Relaxed structures: Fd-3m MgCu2(100) on Cmcm VB(010)

2 cells of MgCu2(100) on 5 of VB(010), with [010] along [10-2]; the film is strained by −2.3% and −4.8% in the plane and +3.6% along its normal. The learned potential PET-MAD placed the film on the substrate, for up to three pairs of terminations. DFT then relaxed up to 6 Å on each side of the interface, with the rest of the substrate held and the rest of the film rigid, and the same atoms of each slab alone.

The interface (30 B, 28 Cu, 14 Mg and 30 V atoms), relaxed in r2SCAN+rVV10:
102
Lattice="-5.9104 3.0308 0 -2.9552 -6.0616 0 0 0 38.4" pbc="T T F"
V -6.65 -3.031 7.544
V -3.695 -3.031 7.544
V -6.65 0 7.544
V -3.695 0 7.544
V -0.74 0 7.544
B -5.172 -4.549 8.111
B -8.127 -1.519 8.111
B -5.172 -1.519 8.111
B -2.217 -1.519 8.111
B -5.172 1.512 8.111
B -3.695 -4.546 9.117
B -6.65 -1.515 9.117
B -3.695 -1.515 9.117
B -0.74 -1.515 9.117
B -3.695 1.516 9.117
V -8.126 -3.031 9.799
V -5.171 -3.031 9.799
V -2.216 -3.031 9.799
V -5.171 0 9.799
V -2.216 0 9.799
V -3.694 -4.546 11.437
V -6.649 -1.515 11.437
V -3.694 -1.515 11.437
V -0.739 -1.515 11.437
V -3.694 1.516 11.437
B -8.127 -3.031 12.103
B -5.172 -3.031 12.103
B -2.216 -3.031 12.103
B -5.172 0 12.103
B -2.216 0 12.103
B -6.649 -3.031 13.109
B -3.694 -3.031 13.109
B -6.649 0 13.109
B -3.694 0 13.109
B -0.739 0 13.109
V -5.172 -4.546 13.779
V -2.217 -4.546 13.782
V -5.172 -1.514 13.784
V -2.217 -1.517 13.784
V -5.171 1.514 13.782
V -6.651 -3.025 15.437
V -3.699 -3.028 15.431
V -6.65 0 15.442
V -3.691 -0.003 15.432
V -0.738 -0.008 15.437
B -5.173 -4.547 16.1
B -2.217 -4.538 16.116
B -5.169 -1.506 16.126
B -2.221 -1.525 16.126
B -5.173 1.505 16.117
B -3.701 -4.558 17.062
B -6.653 -1.499 17.102
B -3.695 -1.515 17.115
B -6.648 1.497 17.102
B -3.689 1.525 17.065
V -8.129 -3.033 17.739
V -5.159 -3.019 17.746
V -2.23 -0.013 17.75
V -2.25 -3.039 17.796
V -5.141 0.008 17.799
Cu -3.752 -4.571 19.189
Cu -3.622 1.552 19.195
Cu -6.518 -1.528 19.282
Cu -0.888 -1.521 19.282
Mg -3.703 -1.521 19.846
Mg -8.142 -3.046 20.613
Cu -1.959 -3.32 20.858
Cu -5.471 0.257 20.864
Cu -4.155 -4.123 21.376
Cu -3.279 1.04 21.38
Mg -5.86 -2.211 22.029
Mg -1.56 -0.862 22.037
Cu -2.55 -4.917 22.981
Cu -3.284 -2.647 22.992
Cu -4.144 -0.429 22.998
Cu -4.878 1.843 22.981
Mg -5.192 -4.568 23.879
Mg -6.669 -0.024 23.853
Cu -7.039 -2.676 24.791
Cu -4.823 -1.918 24.791
Cu -2.606 -1.16 24.791
Cu -0.39 -0.402 24.791
Mg -2.975 -3.814 25.664
Mg -4.452 0.732 25.664
Cu -5.56 -3.437 26.557
Cu -1.127 -1.922 26.557
Cu -6.301 -1.16 26.559
Cu -1.869 0.355 26.559
Mg -8.149 -3.057 27.426
Mg -3.716 -1.541 27.426
Cu -4.084 -4.194 28.341
Cu -1.873 -3.434 28.334
Cu -5.561 0.353 28.341
Cu -3.351 1.112 28.334
Mg -5.932 -2.299 29.204
Mg -1.499 -0.784 29.204
Cu -2.595 -4.96 30.115
Cu -3.355 -2.662 30.116
Cu -4.073 -0.414 30.115
Cu -4.833 1.884 30.116
Mg -5.192 -4.571 30.939
Mg -6.669 -0.025 30.939

The strained slab of Fd-3m MgCu2(100) alone (28 Cu and 14 Mg atoms), relaxed in r2SCAN+rVV10:
42
Lattice="-5.9104 3.0308 0 -2.9552 -6.0616 0 0 0 25.6" pbc="T T F"
Cu -5.578 -3.417 7.095
Cu -1.145 -1.901 7.095
Cu -6.307 -1.194 7.094
Cu -1.874 0.321 7.094
Mg -8.159 -3.063 7.729
Mg -3.726 -1.548 7.729
Cu -4.089 -4.204 8.782
Cu -1.885 -3.439 8.781
Cu -5.567 0.342 8.782
Cu -3.363 1.107 8.781
Mg -5.942 -2.306 9.655
Mg -1.509 -0.791 9.655
Cu -2.615 -4.961 10.546
Cu -3.358 -2.682 10.547
Cu -4.092 -0.415 10.546
Cu -4.836 1.865 10.547
Mg -5.203 -4.579 11.427
Mg -6.68 -0.033 11.427
Cu -7.05 -2.685 12.344
Cu -4.833 -1.927 12.343
Cu -2.617 -1.169 12.344
Cu -0.4 -0.412 12.343
Mg -2.986 -3.823 13.217
Mg -4.463 0.723 13.217
Cu -5.571 -3.446 14.11
Cu -1.138 -1.931 14.11
Cu -6.312 -1.17 14.112
Cu -1.879 0.346 14.112
Mg -8.159 -3.066 14.979
Mg -3.727 -1.551 14.979
Cu -4.094 -4.203 15.894
Cu -1.884 -3.444 15.886
Cu -5.572 0.344 15.894
Cu -3.362 1.102 15.886
Mg -5.943 -2.308 16.757
Mg -1.51 -0.793 16.757
Cu -2.606 -4.969 17.668
Cu -3.366 -2.671 17.669
Cu -4.083 -0.423 17.668
Cu -4.843 1.875 17.669
Mg -5.202 -4.58 18.492
Mg -6.68 -0.034 18.492

The interface (30 B, 28 Cu, 14 Mg and 30 V atoms), relaxed in r2SCAN+rVV10:
102
Lattice="-5.9104 3.0308 0 -2.9552 -6.0616 0 0 0 38.4" pbc="T T F"
V -6.65 -3.031 7.671
V -3.695 -3.031 7.671
V -6.65 0 7.671
V -3.695 0 7.671
V -0.74 0 7.671
B -5.172 -4.549 8.238
B -8.127 -1.519 8.238
B -5.172 -1.519 8.238
B -2.217 -1.519 8.238
B -5.172 1.512 8.238
B -3.695 -4.546 9.244
B -6.65 -1.515 9.244
B -3.695 -1.515 9.244
B -0.74 -1.515 9.244
B -3.695 1.516 9.244
V -8.126 -3.031 9.926
V -5.171 -3.031 9.926
V -2.216 -3.031 9.926
V -5.171 0 9.926
V -2.216 0 9.926
V -3.694 -4.546 11.564
V -6.649 -1.515 11.564
V -3.694 -1.515 11.564
V -0.739 -1.515 11.564
V -3.694 1.516 11.564
B -8.127 -3.031 12.23
B -5.172 -3.031 12.23
B -2.216 -3.031 12.23
B -5.172 0 12.23
B -2.216 0 12.23
B -6.649 -3.031 13.236
B -3.694 -3.031 13.236
B -6.649 0 13.236
B -3.694 0 13.236
B -0.739 0 13.236
V -5.172 -4.546 13.911
V -2.217 -4.547 13.909
V -5.173 -1.516 13.905
V -2.216 -1.515 13.905
V -5.171 1.516 13.909
V -6.649 -3.035 15.562
V -3.691 -3.034 15.561
V -6.649 0 15.553
V -3.698 0.004 15.561
V -0.739 0.005 15.562
B -8.127 -1.521 16.246
B -5.17 -1.525 16.228
B -2.218 -1.505 16.228
B -5.172 1.522 16.246
B -5.172 -4.546 16.263
B -3.695 -4.548 17.231
B -6.652 -1.514 17.223
B -3.694 -1.515 17.229
B -6.647 1.515 17.223
B -3.694 1.517 17.231
V -2.21 -3.002 17.839
V -5.178 -0.028 17.839
V -8.127 -3.03 17.911
V -5.179 -3.002 17.909
V -2.209 -0.029 17.909
Cu -6.686 -1.325 19.508
Cu -6.613 1.327 19.508
Mg -3.537 -4.355 19.626
Mg -3.852 1.325 19.626
Mg -3.695 -1.515 19.904
Cu -5.501 -3.023 20.649
Cu -1.888 -0.007 20.65
Mg -8.127 -3.03 21.346
Cu -1.926 -3.217 21.557
Cu -5.464 0.19 21.559
Cu -4.053 -4.214 22.179
Cu -3.336 1.186 22.179
Mg -5.846 -2.19 23.012
Mg -1.543 -0.837 23.013
Cu -2.517 -4.895 23.827
Cu -3.267 -2.65 23.81
Cu -4.123 -0.378 23.81
Cu -4.872 1.867 23.827
Mg -5.173 -4.544 24.755
Mg -6.65 0.002 24.759
Cu -7.019 -2.65 25.629
Cu -4.803 -1.892 25.629
Cu -2.586 -1.135 25.629
Cu -0.37 -0.377 25.629
Mg -2.955 -3.789 26.505
Mg -4.433 0.757 26.505
Cu -5.544 -3.407 27.4
Cu -1.111 -1.891 27.4
Cu -6.28 -1.136 27.4
Cu -1.847 0.379 27.4
Mg -8.13 -3.031 28.279
Mg -3.697 -1.516 28.279
Cu -4.07 -4.164 29.163
Cu -1.847 -3.41 29.16
Cu -5.548 0.383 29.163
Cu -3.325 1.136 29.16
Mg -5.914 -2.272 30.17
Mg -1.482 -0.757 30.17
Cu -2.582 -4.949 30.856
Cu -3.333 -2.623 30.858
Cu -4.06 -0.403 30.856
Cu -4.81 1.923 30.858

The strained slab of Fd-3m MgCu2(100) alone (28 Cu and 14 Mg atoms), relaxed in r2SCAN+rVV10:
42
Lattice="-5.9104 3.0308 0 -2.9552 -6.0616 0 0 0 25.6" pbc="T T F"
Mg -2.957 -3.783 7.082
Mg -4.435 0.763 7.082
Cu -5.557 -3.384 7.908
Cu -1.125 -1.869 7.909
Cu -6.268 -1.149 7.909
Cu -1.836 0.366 7.909
Mg -8.129 -3.026 8.821
Mg -3.696 -1.51 8.82
Cu -4.065 -4.16 9.682
Cu -1.849 -3.406 9.684
Cu -5.543 0.386 9.683
Cu -3.327 1.141 9.683
Mg -5.913 -2.268 10.593
Mg -1.48 -0.753 10.593
Cu -2.589 -4.921 11.471
Cu -3.326 -2.645 11.471
Cu -4.066 -0.375 11.47
Cu -4.804 1.901 11.471
Mg -5.174 -4.541 12.357
Mg -6.651 0.005 12.357
Cu -7.021 -2.647 13.263
Cu -4.804 -1.889 13.263
Cu -2.588 -1.131 13.263
Cu -0.371 -0.373 13.263
Mg -2.957 -3.786 14.139
Mg -4.434 0.76 14.139
Cu -5.545 -3.403 15.034
Cu -1.112 -1.888 15.034
Cu -6.281 -1.133 15.034
Cu -1.848 0.383 15.034
Mg -8.131 -3.028 15.913
Mg -3.698 -1.513 15.913
Cu -4.071 -4.16 16.797
Cu -1.849 -3.407 16.794
Cu -5.549 0.386 16.797
Cu -3.326 1.139 16.794
Mg -5.916 -2.269 17.804
Mg -1.483 -0.753 17.804
Cu -2.583 -4.945 18.49
Cu -3.334 -2.619 18.492
Cu -4.061 -0.399 18.49
Cu -4.812 1.927 18.492

The interface (30 B, 28 Cu, 14 Mg and 30 V atoms), relaxed in r2SCAN+rVV10:
102
Lattice="-5.9104 3.0308 0 -2.9552 -6.0616 0 0 0 38.4" pbc="T T F"
B -6.646 -3.033 7.409
B -3.691 -3.033 7.409
B -6.646 -0.002 7.409
B -3.691 -0.002 7.409
B -0.735 -0.002 7.409
V -5.17 -4.546 7.758
V -8.125 -1.515 7.758
V -5.17 -1.515 7.758
V -2.214 -1.515 7.758
V -5.17 1.515 7.758
V -6.649 -3.032 9.516
V -3.693 -3.032 9.516
V -6.649 -0.001 9.516
V -3.693 -0.001 9.516
V -0.738 -0.001 9.516
B -5.171 -4.548 10.138
B -8.127 -1.517 10.138
B -5.171 -1.517 10.138
B -2.216 -1.517 10.138
B -5.171 1.514 10.138
B -3.694 -4.547 11.167
B -6.649 -1.516 11.167
B -3.694 -1.516 11.167
B -0.739 -1.516 11.167
B -3.694 1.515 11.167
V -8.126 -3.031 11.841
V -5.171 -3.031 11.841
V -2.216 -3.031 11.841
V -5.171 0 11.841
V -2.216 0 11.841
V -3.694 -4.547 13.472
V -6.65 -1.516 13.471
V -3.694 -1.517 13.471
V -0.74 -1.514 13.471
V -3.694 1.516 13.471
B -8.13 -3.027 14.145
B -5.169 -3.035 14.144
B -2.217 -3.033 14.149
B -5.172 0 14.145
B -2.216 0.001 14.149
B -6.65 -3.031 15.162
B -3.695 -3.034 15.185
B -6.651 0.002 15.177
B -3.693 -0.003 15.177
B -0.739 0.002 15.185
V -5.169 -4.551 15.843
V -2.22 -4.542 15.843
V -5.176 -1.522 15.815
V -2.217 -1.516 15.825
V -5.168 1.521 15.815
V -6.65 -3.032 17.431
V -3.727 -3.016 17.51
V -6.609 0.004 17.487
V -3.736 -0.005 17.487
V -0.707 -0.016 17.51
B -5.22 -1.513 18.035
B -2.217 -1.516 17.969
B -5.126 1.512 18.035
B -5.153 -4.6 18.056
B -2.237 -4.493 18.056
Cu -6.429 -4.239 19.615
Cu -1.99 -2.702 19.626
Cu -6.873 -1.827 19.616
Cu -2.447 -0.334 19.627
Mg -5.175 -0.001 20.2
Mg -3.698 -4.548 20.267
Cu -7.777 -3.354 21.386
Cu -5.532 -2.715 21.39
Cu -3.345 -1.862 21.407
Cu -1.098 -1.177 21.41
Mg -7.38 -0.757 22.189
Mg -2.97 0.749 22.189
Cu -3.335 -5.683 23.153
Cu -4.059 -3.417 23.153
Cu -4.824 -1.142 23.151
Cu -5.525 1.134 23.15
Mg -6.652 -3.035 24.037
Mg -2.22 -1.519 24.037
Cu -4.805 -4.929 24.953
Cu -2.589 -4.171 24.953
Cu -6.283 -0.382 24.953
Cu -4.067 0.375 24.953
Mg -4.435 -2.279 25.827
Mg -5.913 2.267 25.827
Cu -6.284 -4.171 26.722
Cu -1.851 -2.656 26.722
Cu -7.02 -1.902 26.719
Cu -2.587 -0.386 26.719
Mg -3.699 -4.552 27.588
Mg -5.176 -0.006 27.588
Cu -7.766 -3.414 28.496
Cu -5.544 -2.658 28.503
Cu -3.334 -1.899 28.496
Cu -1.111 -1.143 28.503
Mg -7.392 -0.764 29.366
Mg -2.959 0.752 29.366
Cu -3.338 -5.673 30.278
Cu -4.055 -3.424 30.277
Cu -4.815 -1.127 30.278
Cu -5.533 1.122 30.277
Mg -6.652 -3.036 31.102
Mg -2.219 -1.52 31.102
